Relaxed structures from a DFT study of the reaction Sb (adatom) + Si (top layer) → Sb (top layer) + Si (adatom) (incorporation of an adatom) on clean Si(001)-2×1, strained by +3.0% in its plane

They can include metastable forms, forms that only their symmetry keeps from distorting, and reference structures, such as a clean host or a free molecule. Many lattices were held, and may come from another functional. Learned potentials proposed many of the starting structures, and made any amorphous part.

A slab (32 H, 1 Sb and 112 Si atoms, net moment 1 μB), relaxed in r2SCAN+rVV10 with the first 64 atoms held:
145
Lattice="15.836 0 0 0 15.836 0 0 0 22.5" pbc="T T F"
H 1.98 0.826 6
H 5.939 0.826 6
H 9.898 0.826 6
H 13.857 0.826 6
H 1.98 3.134 6
H 5.939 3.134 6
H 9.898 3.134 6
H 13.857 3.134 6
H 1.98 4.785 6
H 5.939 4.785 6
H 9.898 4.785 6
H 13.857 4.785 6
H 1.98 7.093 6
H 5.939 7.093 6
H 9.898 7.093 6
H 13.857 7.093 6
H 1.98 8.743 6
H 5.939 8.743 6
H 9.898 8.743 6
H 13.857 8.743 6
H 1.98 11.052 6
H 5.939 11.052 6
H 9.898 11.052 6
H 13.857 11.052 6
H 1.98 12.703 6
H 5.939 12.703 6
H 9.898 12.703 6
H 13.857 12.703 6
H 1.98 15.011 6
H 5.939 15.011 6
H 9.898 15.011 6
H 13.857 15.011 6
Si 1.98 1.98 6.943
Si 5.939 1.98 6.943
Si 9.898 1.98 6.943
Si 13.857 1.98 6.943
Si 1.98 5.939 6.943
Si 5.939 5.939 6.943
Si 9.898 5.939 6.943
Si 13.857 5.939 6.943
Si 1.98 9.898 6.943
Si 5.939 9.898 6.943
Si 9.898 9.898 6.943
Si 13.857 9.898 6.943
Si 1.98 13.857 6.943
Si 5.939 13.857 6.943
Si 9.898 13.857 6.943
Si 13.857 13.857 6.943
Si 0 1.98 8.273
Si 3.959 1.98 8.273
Si 7.918 1.98 8.273
Si 11.877 1.98 8.273
Si 0 5.939 8.273
Si 3.959 5.939 8.273
Si 7.918 5.939 8.273
Si 11.877 5.939 8.273
Si 0 9.898 8.273
Si 3.959 9.898 8.273
Si 7.918 9.898 8.273
Si 11.877 9.898 8.273
Si 0 13.857 8.273
Si 3.959 13.857 8.273
Si 7.918 13.857 8.273
Si 11.877 13.857 8.273
Si 4.003 3.959 9.602
Si 7.901 3.959 9.6
Si 11.922 3.959 9.601
Si 15.819 3.959 9.6
Si 3.972 7.921 9.599
Si 7.868 7.92 9.596
Si 11.891 7.922 9.598
Si 15.788 7.921 9.597
Si 4.018 11.877 9.594
Si 7.906 11.877 9.601
Si 11.937 11.877 9.592
Si 15.825 11.877 9.603
Si 3.973 15.832 9.6
Si 7.869 15.833 9.596
Si 11.89 15.832 9.599
Si 15.788 15.833 9.597
Si 1.996 3.959 10.838
Si 9.916 3.959 10.838
Si 1.955 7.932 10.837
Si 9.872 7.925 10.831
Si 2.016 11.878 10.823
Si 9.934 11.877 10.818
Si 1.955 15.822 10.836
Si 9.872 15.83 10.831
Si 5.956 3.96 11.025
Si 13.875 3.959 11.025
Si 5.917 7.931 11.018
Si 13.834 7.933 11.016
Si 5.965 11.878 11.028
Si 13.881 11.878 11.026
Si 5.917 15.823 11.018
Si 13.833 15.821 11.017
Si 1.957 1.978 12.112
Si 9.873 1.974 12.113
Si 1.959 5.941 12.116
Si 9.873 5.944 12.113
Si 1.986 9.909 12.112
Si 9.902 9.906 12.108
Si 1.985 13.846 12.115
Si 9.901 13.849 12.11
Si 5.955 1.963 12.391
Si 13.863 1.962 12.39
Si 5.956 5.955 12.391
Si 13.862 5.956 12.389
Si 5.935 9.904 12.415
Si 13.853 9.906 12.414
Si 13.854 13.85 12.416
Si 5.936 13.852 12.415
Si 0.11 1.868 13.611
Si 8.043 1.895 13.609
Si 3.853 1.986 13.575
Si 11.763 1.981 13.579
Si 3.855 5.931 13.578
Si 11.763 5.937 13.58
Si 0.109 6.049 13.611
Si 8.044 6.023 13.608
Si 0.122 9.828 13.613
Si 8.041 9.82 13.617
Si 3.838 10.02 13.632
Si 11.752 10.02 13.63
Si 3.84 13.737 13.635
Si 11.753 13.735 13.632
Si 0.121 13.932 13.618
Si 8.04 13.936 13.62
Si 2.928 7.97 14.304
Si 10.842 7.969 14.319
Si 1.026 11.88 14.32
Si 8.941 11.878 14.334
Si 2.925 15.785 14.307
Si 10.842 15.786 14.32
Si 0.807 3.959 14.411
Si 3.092 3.958 14.614
Si 8.648 3.959 14.625
Si 11.006 3.959 14.649
Si 8.625 7.923 14.938
Si 8.624 15.833 14.942
Si 0.708 7.94 14.952
Si 3.253 11.878 15.028
Si 11.168 11.877 15.022
Si 0.704 15.818 14.962
Sb 9.825 3.958 16.939

A slab (32 H, 1 Sb and 112 Si atoms, net moment 1 μB), relaxed in r2SCAN+rVV10 with the first 64 atoms held:
145
Lattice="15.836 0 0 0 15.836 0 0 0 22.5" pbc="T T F"
H 1.98 0.826 6
H 5.939 0.826 6
H 9.898 0.826 6
H 13.857 0.826 6
H 1.98 3.134 6
H 5.939 3.134 6
H 9.898 3.134 6
H 13.857 3.134 6
H 1.98 4.785 6
H 5.939 4.785 6
H 9.898 4.785 6
H 13.857 4.785 6
H 1.98 7.093 6
H 5.939 7.093 6
H 9.898 7.093 6
H 13.857 7.093 6
H 1.98 8.743 6
H 5.939 8.743 6
H 9.898 8.743 6
H 13.857 8.743 6
H 1.98 11.052 6
H 5.939 11.052 6
H 9.898 11.052 6
H 13.857 11.052 6
H 1.98 12.703 6
H 5.939 12.703 6
H 9.898 12.703 6
H 13.857 12.703 6
H 1.98 15.011 6
H 5.939 15.011 6
H 9.898 15.011 6
H 13.857 15.011 6
Si 1.98 1.98 6.943
Si 5.939 1.98 6.943
Si 9.898 1.98 6.943
Si 13.857 1.98 6.943
Si 1.98 5.939 6.943
Si 5.939 5.939 6.943
Si 9.898 5.939 6.943
Si 13.857 5.939 6.943
Si 1.98 9.898 6.943
Si 5.939 9.898 6.943
Si 9.898 9.898 6.943
Si 13.857 9.898 6.943
Si 1.98 13.857 6.943
Si 5.939 13.857 6.943
Si 9.898 13.857 6.943
Si 13.857 13.857 6.943
Si 0 1.98 8.273
Si 3.959 1.98 8.273
Si 7.918 1.98 8.273
Si 11.877 1.98 8.273
Si 0 5.939 8.273
Si 3.959 5.939 8.273
Si 7.918 5.939 8.273
Si 11.877 5.939 8.273
Si 0 9.898 8.273
Si 3.959 9.898 8.273
Si 7.918 9.898 8.273
Si 11.877 9.898 8.273
Si 0 13.857 8.273
Si 3.959 13.857 8.273
Si 7.918 13.857 8.273
Si 11.877 13.857 8.273
Si 4.011 0.006 9.607
Si 7.899 0.003 9.607
Si 15.826 0.007 9.612
Si 7.889 3.947 9.574
Si 3.982 3.96 9.594
Si 11.887 3.957 9.593
Si 15.784 3.963 9.604
Si 4.001 7.914 9.6
Si 7.92 7.926 9.582
Si 11.917 7.921 9.587
Si 15.806 7.916 9.6
Si 3.972 11.874 9.608
Si 7.862 11.876 9.602
Si 11.885 11.879 9.6
Si 15.794 11.87 9.616
Si 11.92 15.834 9.591
Si 9.922 -0.001 10.832
Si 1.966 3.958 10.838
Si 9.873 3.954 10.828
Si 1.987 7.919 10.842
Si 9.922 7.92 10.831
Si 9.866 11.88 10.834
Si 2.012 0.023 10.857
Si 1.969 11.867 10.867
Si 5.957 0.005 11.043
Si 5.95 3.924 10.975
Si 13.821 3.956 11.017
Si 5.981 7.937 10.982
Si 13.854 7.928 11.012
Si 5.909 11.878 11.036
Si 13.825 11.882 11.028
Si 13.866 15.83 11.013
Si 2.003 2.011 12.149
Si 9.89 1.977 12.108
Si 1.882 5.942 12.113
Si 9.887 5.935 12.098
Si 9.888 9.899 12.109
Si 1.997 13.864 12.13
Si 9.894 13.858 12.114
Si 1.973 9.869 12.157
Si 6.051 5.924 12.262
Si 5.949 1.993 12.43
Si 13.807 1.971 12.386
Si 13.778 5.944 12.374
Si 5.958 9.884 12.411
Si 13.815 9.901 12.401
Si 5.947 13.86 12.424
Si 13.833 13.864 12.407
Si 3.956 5.901 13.355
Si 11.73 1.884 13.624
Si 0.066 2.01 13.576
Si 8.048 2.075 13.625
Si 8.047 5.839 13.611
Si 0.011 5.953 13.58
Si 11.717 6.032 13.617
Si 3.867 9.814 13.649
Si 11.729 9.803 13.621
Si 0.075 9.934 13.597
Si 8.045 9.994 13.623
Si 0.107 13.8 13.596
Si 8.046 13.766 13.626
Si 3.849 13.965 13.635
Si 11.741 13.954 13.627
Si 3.848 1.96 13.669
Si 1.03 0.006 14.321
Si 8.917 0.002 14.32
Si 10.856 3.958 14.311
Si 8.904 7.917 14.303
Si 2.972 11.889 14.329
Si 10.867 11.88 14.314
Si 3.085 4.028 14.617
Si 3.011 7.796 14.624
Si 0.72 3.984 14.671
Si 0.662 7.924 14.665
Si 0.741 11.867 14.808
Si 3.247 0.032 14.961
Si 11.146 0.002 14.988
Si 8.625 3.96 14.99
Si 11.132 7.916 14.98
Si 8.639 11.88 14.982
Sb 4.27 5.949 15.979

A slab (32 H, 1 Sb and 112 Si atoms, net moment 1 μB), relaxed in r2SCAN+rVV10 with the first 64 atoms held:
145
Lattice="15.836 0 0 0 15.836 0 0 0 22.5" pbc="T T F"
H 1.98 0.826 6
H 5.939 0.826 6
H 9.898 0.826 6
H 13.857 0.826 6
H 1.98 3.134 6
H 5.939 3.134 6
H 9.898 3.134 6
H 13.857 3.134 6
H 1.98 4.785 6
H 5.939 4.785 6
H 9.898 4.785 6
H 13.857 4.785 6
H 1.98 7.093 6
H 5.939 7.093 6
H 9.898 7.093 6
H 13.857 7.093 6
H 1.98 8.743 6
H 5.939 8.743 6
H 9.898 8.743 6
H 13.857 8.743 6
H 1.98 11.052 6
H 5.939 11.052 6
H 9.898 11.052 6
H 13.857 11.052 6
H 1.98 12.703 6
H 5.939 12.703 6
H 9.898 12.703 6
H 13.857 12.703 6
H 1.98 15.011 6
H 5.939 15.011 6
H 9.898 15.011 6
H 13.857 15.011 6
Si 1.98 1.98 6.943
Si 5.939 1.98 6.943
Si 9.898 1.98 6.943
Si 13.857 1.98 6.943
Si 1.98 5.939 6.943
Si 5.939 5.939 6.943
Si 9.898 5.939 6.943
Si 13.857 5.939 6.943
Si 1.98 9.898 6.943
Si 5.939 9.898 6.943
Si 9.898 9.898 6.943
Si 13.857 9.898 6.943
Si 1.98 13.857 6.943
Si 5.939 13.857 6.943
Si 9.898 13.857 6.943
Si 13.857 13.857 6.943
Si 0 1.98 8.273
Si 3.959 1.98 8.273
Si 7.918 1.98 8.273
Si 11.877 1.98 8.273
Si 0 5.939 8.273
Si 3.959 5.939 8.273
Si 7.918 5.939 8.273
Si 11.877 5.939 8.273
Si 0 9.898 8.273
Si 3.959 9.898 8.273
Si 7.918 9.898 8.273
Si 11.877 9.898 8.273
Si 0 13.857 8.273
Si 3.959 13.857 8.273
Si 7.918 13.857 8.273
Si 11.877 13.857 8.273
Si 4.018 0.006 9.611
Si 7.904 0.009 9.613
Si 11.9 0.014 9.622
Si 15.823 -0.001 9.6
Si 3.969 3.949 9.588
Si 7.869 3.949 9.588
Si 11.912 3.945 9.583
Si 15.792 3.954 9.581
Si 4 7.926 9.588
Si 7.895 7.926 9.588
Si 11.931 7.926 9.586
Si 15.825 7.924 9.596
Si 3.976 11.878 9.601
Si 7.877 11.87 9.615
Si 11.883 11.871 9.613
Si 15.788 11.871 9.607
Si 2.006 0.007 10.84
Si 9.893 3.916 10.787
Si 1.952 3.958 10.816
Si 2.003 7.912 10.834
Si 9.921 7.949 10.799
Si 1.96 11.877 10.84
Si 9.893 0.043 10.893
Si 9.88 11.851 10.879
Si 13.876 0 11.017
Si 5.908 3.935 10.997
Si 13.857 3.945 10.999
Si 5.946 7.938 10.997
Si 13.882 7.923 11.007
Si 5.916 11.884 11.033
Si 13.827 11.857 11.036
Si 5.976 0.024 11.054
Si 9.929 5.922 11.94
Si 1.984 1.99 12.107
Si 1.98 5.929 12.102
Si 1.992 9.898 12.117
Si 1.999 13.855 12.122
Si 9.871 13.865 12.124
Si 9.877 2.039 12.216
Si 9.876 9.856 12.19
Si 5.897 5.926 12.305
Si 13.906 5.935 12.344
Si 13.899 1.976 12.397
Si 5.929 9.901 12.41
Si 13.819 9.87 12.439
Si 5.946 13.87 12.418
Si 13.845 13.851 12.393
Si 5.961 2.014 12.463
Si 8.039 5.935 13.314
Si 11.78 5.906 13.408
Si 3.839 1.913 13.617
Si 11.82 1.941 13.61
Si 0.14 2.104 13.628
Si 0.129 5.818 13.616
Si 3.848 6.015 13.597
Si 3.84 9.794 13.612
Si 0.103 9.903 13.593
Si 0.104 13.842 13.592
Si 8.035 13.796 13.636
Si 11.751 13.89 13.603
Si 3.851 13.956 13.619
Si 11.73 9.782 13.742
Si 8.004 9.969 13.656
Si 8.037 2.148 13.79
Si 1.028 0.049 14.31
Si 2.937 3.969 14.312
Si 1.04 7.864 14.302
Si 10.815 11.857 14.348
Si 8.826 0.034 14.441
Si 3.15 11.875 14.449
Si 8.586 7.84 14.524
Si 11.18 3.979 14.556
Si 0.859 11.874 14.645
Si 11.097 0.009 14.745
Si 10.913 7.683 14.671
Si 8.857 4.286 14.8
Si 3.247 0.019 14.942
Si 3.261 7.896 14.95
Si 8.6 11.885 14.943
Si 0.709 3.967 15.022
Sb 9.367 6.464 16.626

A slab (32 H, 1 Sb and 112 Si atoms, net moment 1 μB), relaxed in r2SCAN+rVV10 with the first 64 atoms held:
145
Lattice="15.836 0 0 0 15.836 0 0 0 22.5" pbc="T T F"
H 1.98 0.826 6
H 5.939 0.826 6
H 9.898 0.826 6
H 13.857 0.826 6
H 1.98 3.134 6
H 5.939 3.134 6
H 9.898 3.134 6
H 13.857 3.134 6
H 1.98 4.785 6
H 5.939 4.785 6
H 9.898 4.785 6
H 13.857 4.785 6
H 1.98 7.093 6
H 5.939 7.093 6
H 9.898 7.093 6
H 13.857 7.093 6
H 1.98 8.743 6
H 5.939 8.743 6
H 9.898 8.743 6
H 13.857 8.743 6
H 1.98 11.052 6
H 5.939 11.052 6
H 9.898 11.052 6
H 13.857 11.052 6
H 1.98 12.703 6
H 5.939 12.703 6
H 9.898 12.703 6
H 13.857 12.703 6
H 1.98 15.011 6
H 5.939 15.011 6
H 9.898 15.011 6
H 13.857 15.011 6
Si 1.98 1.98 6.943
Si 5.939 1.98 6.943
Si 9.898 1.98 6.943
Si 13.857 1.98 6.943
Si 1.98 5.939 6.943
Si 5.939 5.939 6.943
Si 9.898 5.939 6.943
Si 13.857 5.939 6.943
Si 1.98 9.898 6.943
Si 5.939 9.898 6.943
Si 9.898 9.898 6.943
Si 13.857 9.898 6.943
Si 1.98 13.857 6.943
Si 5.939 13.857 6.943
Si 9.898 13.857 6.943
Si 13.857 13.857 6.943
Si 0 1.98 8.273
Si 3.959 1.98 8.273
Si 7.918 1.98 8.273
Si 11.877 1.98 8.273
Si 0 5.939 8.273
Si 3.959 5.939 8.273
Si 7.918 5.939 8.273
Si 11.877 5.939 8.273
Si 0 9.898 8.273
Si 3.959 9.898 8.273
Si 7.918 9.898 8.273
Si 11.877 9.898 8.273
Si 0 13.857 8.273
Si 3.959 13.857 8.273
Si 7.918 13.857 8.273
Si 11.877 13.857 8.273
Si 4.015 0.006 9.606
Si 7.911 0.008 9.612
Si 11.916 0.009 9.612
Si 15.823 0 9.602
Si 7.862 3.949 9.587
Si 11.898 3.95 9.591
Si 3.969 3.951 9.596
Si 15.787 3.951 9.583
Si 3.996 7.924 9.587
Si 7.884 7.93 9.581
Si 11.925 7.926 9.586
Si 15.827 7.927 9.588
Si 3.976 11.879 9.599
Si 7.892 11.865 9.624
Si 11.892 11.869 9.614
Si 15.785 11.871 9.611
Si 2.007 0.01 10.838
Si 9.872 3.924 10.8
Si 1.947 3.956 10.818
Si 2 7.911 10.832
Si 9.902 7.957 10.788
Si 1.962 11.879 10.839
Si 9.915 0.026 10.877
Si 9.903 11.837 10.894
Si 5.974 0.024 11.039
Si 13.879 0.003 11.024
Si 5.912 3.944 11.01
Si 13.849 3.936 11.001
Si 5.939 7.929 10.997
Si 13.887 7.933 10.993
Si 5.919 11.887 11.026
Si 13.827 11.858 11.051
Si 9.867 5.951 11.941
Si 1.983 1.989 12.111
Si 1.969 5.93 12.102
Si 1.994 9.898 12.114
Si 2.004 13.857 12.12
Si 9.927 13.852 12.123
Si 9.921 2.018 12.193
Si 9.923 9.838 12.212
Si 5.893 5.935 12.338
Si 13.903 5.944 12.311
Si 13.876 1.973 12.419
Si 5.91 9.898 12.389
Si 13.821 9.861 12.447
Si 5.945 13.878 12.406
Si 13.842 13.859 12.404
Si 5.96 2.004 12.452
Si 11.758 5.936 13.314
Si 8.015 5.966 13.408
Si 3.841 1.911 13.621
Si 0.132 2.099 13.627
Si 0.113 5.819 13.613
Si 3.831 6.015 13.6
Si 3.836 9.79 13.613
Si 0.107 9.902 13.59
Si 7.984 9.94 13.608
Si 0.109 13.845 13.587
Si 8.047 13.831 13.601
Si 11.762 13.93 13.638
Si 3.854 13.961 13.618
Si 11.795 1.903 13.659
Si 8.06 2.09 13.741
Si 11.76 9.726 13.788
Si 1.033 0.049 14.312
Si 2.93 3.964 14.315
Si 1.035 7.86 14.301
Si 8.99 0.023 14.353
Si 10.973 11.847 14.421
Si 3.155 11.876 14.442
Si 11.209 4.032 14.525
Si 8.621 7.898 14.546
Si 0.866 11.875 14.635
Si 8.882 4.187 14.671
Si 8.705 11.876 14.744
Si 10.943 7.586 14.799
Si 3.254 0.018 14.952
Si 0.7 3.966 15.015
Si 3.255 7.894 14.957
Si 11.206 15.832 14.963
Sb 10.426 5.412 16.625

A slab (32 H, 1 Sb and 112 Si atoms, net moment 1 μB), relaxed in r2SCAN+rVV10 with the first 64 atoms held:
145
Lattice="15.836 0 0 0 15.836 0 0 0 22.5" pbc="T T F"
H 1.98 0.826 6
H 5.939 0.826 6
H 9.898 0.826 6
H 13.857 0.826 6
H 1.98 3.134 6
H 5.939 3.134 6
H 9.898 3.134 6
H 13.857 3.134 6
H 1.98 4.785 6
H 5.939 4.785 6
H 9.898 4.785 6
H 13.857 4.785 6
H 1.98 7.093 6
H 5.939 7.093 6
H 9.898 7.093 6
H 13.857 7.093 6
H 1.98 8.743 6
H 5.939 8.743 6
H 9.898 8.743 6
H 13.857 8.743 6
H 1.98 11.052 6
H 5.939 11.052 6
H 9.898 11.052 6
H 13.857 11.052 6
H 1.98 12.703 6
H 5.939 12.703 6
H 9.898 12.703 6
H 13.857 12.703 6
H 1.98 15.011 6
H 5.939 15.011 6
H 9.898 15.011 6
H 13.857 15.011 6
Si 1.98 1.98 6.943
Si 5.939 1.98 6.943
Si 9.898 1.98 6.943
Si 13.857 1.98 6.943
Si 1.98 5.939 6.943
Si 5.939 5.939 6.943
Si 9.898 5.939 6.943
Si 13.857 5.939 6.943
Si 1.98 9.898 6.943
Si 5.939 9.898 6.943
Si 9.898 9.898 6.943
Si 13.857 9.898 6.943
Si 1.98 13.857 6.943
Si 5.939 13.857 6.943
Si 9.898 13.857 6.943
Si 13.857 13.857 6.943
Si 0 1.98 8.273
Si 3.959 1.98 8.273
Si 7.918 1.98 8.273
Si 11.877 1.98 8.273
Si 0 5.939 8.273
Si 3.959 5.939 8.273
Si 7.918 5.939 8.273
Si 11.877 5.939 8.273
Si 0 9.898 8.273
Si 3.959 9.898 8.273
Si 7.918 9.898 8.273
Si 11.877 9.898 8.273
Si 0 13.857 8.273
Si 3.959 13.857 8.273
Si 7.918 13.857 8.273
Si 11.877 13.857 8.273
Si 7.88 0.004 9.612
Si 11.884 0.005 9.612
Si 15.781 0.005 9.606
Si 7.894 3.95 9.589
Si 11.933 3.948 9.589
Si 3.991 3.951 9.588
Si 15.821 3.951 9.594
Si 3.968 7.93 9.588
Si 7.87 7.93 9.586
Si 11.911 7.933 9.581
Si 15.8 7.924 9.587
Si 4.026 11.871 9.606
Si 7.905 11.869 9.615
Si 11.903 11.865 9.622
Si 15.824 11.88 9.601
Si 3.973 15.832 9.602
Si 9.92 3.925 10.8
Si 1.993 3.955 10.836
Si 1.96 7.933 10.834
Si 9.893 7.96 10.788
Si 2.016 11.879 10.823
Si 1.952 15.823 10.838
Si 9.881 0.023 10.877
Si 9.895 11.836 10.894
Si 13.821 0.014 11.039
Si 5.937 3.935 10.994
Si 13.883 3.943 11.014
Si 13.857 7.938 10.995
Si 5.908 7.953 10.991
Si 13.876 11.888 11.021
Si 5.918 15.817 11.024
Si 5.976 11.858 11.057
Si 9.925 5.953 11.939
Si 1.948 1.977 12.115
Si 1.961 5.939 12.108
Si 1.995 9.909 12.11
Si 1.982 13.846 12.118
Si 9.869 13.849 12.128
Si 9.875 2.017 12.189
Si 9.872 9.839 12.214
Si 13.895 5.946 12.334
Si 5.91 5.956 12.287
Si 5.939 1.959 12.396
Si 13.829 1.99 12.448
Si 13.893 9.91 12.392
Si 5.934 13.846 12.427
Si 13.86 13.866 12.409
Si 5.954 9.872 12.467
Si 8.039 5.94 13.316
Si 11.776 5.969 13.406
Si 0.105 1.876 13.621
Si 3.843 1.984 13.576
Si 3.861 5.932 13.564
Si 0.112 6.044 13.6
Si 0.138 9.826 13.612
Si 11.814 9.941 13.61
Si 3.838 10.017 13.639
Si 3.834 13.735 13.639
Si 11.754 13.828 13.604
Si 0.121 13.937 13.624
Si 8.029 13.922 13.639
Si 8.005 1.898 13.657
Si 11.733 2.085 13.736
Si 8.03 9.731 13.787
Si 2.927 7.966 14.3
Si 1.025 11.883 14.326
Si 2.921 15.783 14.312
Si 10.807 0.018 14.353
Si 0.812 3.964 14.421
Si 8.819 11.846 14.437
Si 8.584 4.03 14.522
Si 11.17 7.899 14.544
Si 3.1 3.964 14.614
Si 10.912 4.185 14.664
Si 11.089 11.874 14.743
Si 8.849 7.592 14.799
Si 0.707 7.931 14.947
Si 3.252 11.877 15.034
Si 0.702 15.824 14.969
Si 8.591 15.826 14.958
Sb 9.374 5.414 16.618

A slab (32 H, 1 Sb and 112 Si atoms, net moment 1 μB), relaxed in r2SCAN+rVV10 with the first 64 atoms held:
145
Lattice="15.836 0 0 0 15.836 0 0 0 22.5" pbc="T T F"
H 1.98 0.826 6
H 5.939 0.826 6
H 9.898 0.826 6
H 13.857 0.826 6
H 1.98 3.134 6
H 5.939 3.134 6
H 9.898 3.134 6
H 13.857 3.134 6
H 1.98 4.785 6
H 5.939 4.785 6
H 9.898 4.785 6
H 13.857 4.785 6
H 1.98 7.093 6
H 5.939 7.093 6
H 9.898 7.093 6
H 13.857 7.093 6
H 1.98 8.743 6
H 5.939 8.743 6
H 9.898 8.743 6
H 13.857 8.743 6
H 1.98 11.052 6
H 5.939 11.052 6
H 9.898 11.052 6
H 13.857 11.052 6
H 1.98 12.703 6
H 5.939 12.703 6
H 9.898 12.703 6
H 13.857 12.703 6
H 1.98 15.011 6
H 5.939 15.011 6
H 9.898 15.011 6
H 13.857 15.011 6
Si 1.98 1.98 6.943
Si 5.939 1.98 6.943
Si 9.898 1.98 6.943
Si 13.857 1.98 6.943
Si 1.98 5.939 6.943
Si 5.939 5.939 6.943
Si 9.898 5.939 6.943
Si 13.857 5.939 6.943
Si 1.98 9.898 6.943
Si 5.939 9.898 6.943
Si 9.898 9.898 6.943
Si 13.857 9.898 6.943
Si 1.98 13.857 6.943
Si 5.939 13.857 6.943
Si 9.898 13.857 6.943
Si 13.857 13.857 6.943
Si 0 1.98 8.273
Si 3.959 1.98 8.273
Si 7.918 1.98 8.273
Si 11.877 1.98 8.273
Si 0 5.939 8.273
Si 3.959 5.939 8.273
Si 7.918 5.939 8.273
Si 11.877 5.939 8.273
Si 0 9.898 8.273
Si 3.959 9.898 8.273
Si 7.918 9.898 8.273
Si 11.877 9.898 8.273
Si 0 13.857 8.273
Si 3.959 13.857 8.273
Si 7.918 13.857 8.273
Si 11.877 13.857 8.273
Si 3.97 0 9.598
Si 7.864 0 9.592
Si 11.894 0 9.604
Si 15.778 0 9.597
Si 3.997 3.955 9.586
Si 7.916 3.954 9.59
Si 11.933 3.966 9.615
Si 15.81 3.966 9.617
Si 3.972 7.918 9.587
Si 7.875 7.918 9.584
Si 11.906 7.918 9.601
Si 15.778 7.918 9.599
Si 3.997 11.881 9.587
Si 7.916 11.882 9.591
Si 11.933 11.87 9.616
Si 15.81 11.87 9.618
Si 1.947 -0.001 10.822
Si 9.867 0 10.821
Si 1.998 3.968 10.84
Si 9.926 3.964 10.845
Si 1.951 7.919 10.815
Si 9.884 7.919 10.811
Si 1.999 11.867 10.84
Si 9.927 11.872 10.846
Si 5.914 -0.001 11.015
Si 13.835 -0.001 11.041
Si 5.959 3.919 10.969
Si 5.922 7.918 10.985
Si 5.96 11.916 10.97
Si 13.877 3.986 11.081
Si 13.841 7.918 11.054
Si 13.876 11.85 11.082
Si 1.982 1.976 12.108
Si 9.889 1.974 12.111
Si 2.005 5.957 12.112
Si 9.913 5.96 12.105
Si 2.006 9.879 12.114
Si 9.913 9.877 12.107
Si 1.984 13.859 12.109
Si 9.889 13.863 12.113
Si 5.927 5.892 12.297
Si 5.927 9.943 12.299
Si 5.942 1.971 12.394
Si 13.863 1.981 12.437
Si 5.943 13.865 12.395
Si 13.864 13.854 12.438
Si 13.846 5.989 12.499
Si 13.845 9.847 12.499
Si 3.885 5.867 13.523
Si 7.981 5.949 13.491
Si 7.981 9.889 13.492
Si 3.886 9.97 13.527
Si 0.142 1.887 13.635
Si 8.03 1.865 13.614
Si 3.851 2.071 13.601
Si 11.746 2.059 13.625
Si 3.852 13.762 13.605
Si 11.747 13.777 13.627
Si 0.143 13.946 13.636
Si 8.03 13.972 13.615
Si 11.672 5.948 13.698
Si 0.188 6.039 13.685
Si 0.188 9.797 13.687
Si 11.672 9.886 13.699
Si 10.843 0 14.333
Si 8.885 3.935 14.311
Si 1.072 3.956 14.32
Si 1.074 11.879 14.323
Si 8.885 11.902 14.313
Si 2.976 15.834 14.325
Si 3.72 7.918 14.681
Si 8.274 7.919 14.746
Si 10.824 7.917 14.8
Si 3.302 3.991 14.898
Si 11.103 3.968 14.903
Si 1.141 7.917 14.872
Si 3.305 11.844 14.907
Si 11.104 11.867 14.904
Si 0.755 -0.001 14.969
Si 8.614 0.001 14.99
Sb 5.976 7.856 16.376
